Relaxed crystal structures

Cu2TiTe2 (P-3m1), relaxed in PBE:
{"group": "P-3m1", "cell": {"a": 4.101, "c": 7.265}, "sites": [["Ti", "1a", 0, 0, 0], ["Te", "2d", "1/3", "2/3", 0.2308], ["Cu", "2d", "1/3", "2/3", 0.5906]]}

TiCu2 (I4/mmm), relaxed in PBEsol:
{"group": "I4/mmm", "cell": {"a": 3.124, "c": 7.95}, "sites": [["Ti", "2a", 0, 0, 0], ["Cu", "4e", 0, 0, 0.3272]]}

Ti2FeCu2 (I4/mmm), relaxed in PBEsol:
{"group": "I4/mmm", "cell": {"a": 3.027, "c": 13.94}, "sites": [["Fe", "2a", 0, 0, 0], ["Ti", "4e", 0, 0, 0.3995], ["Cu", "4e", 0, 0, 0.2054]]}
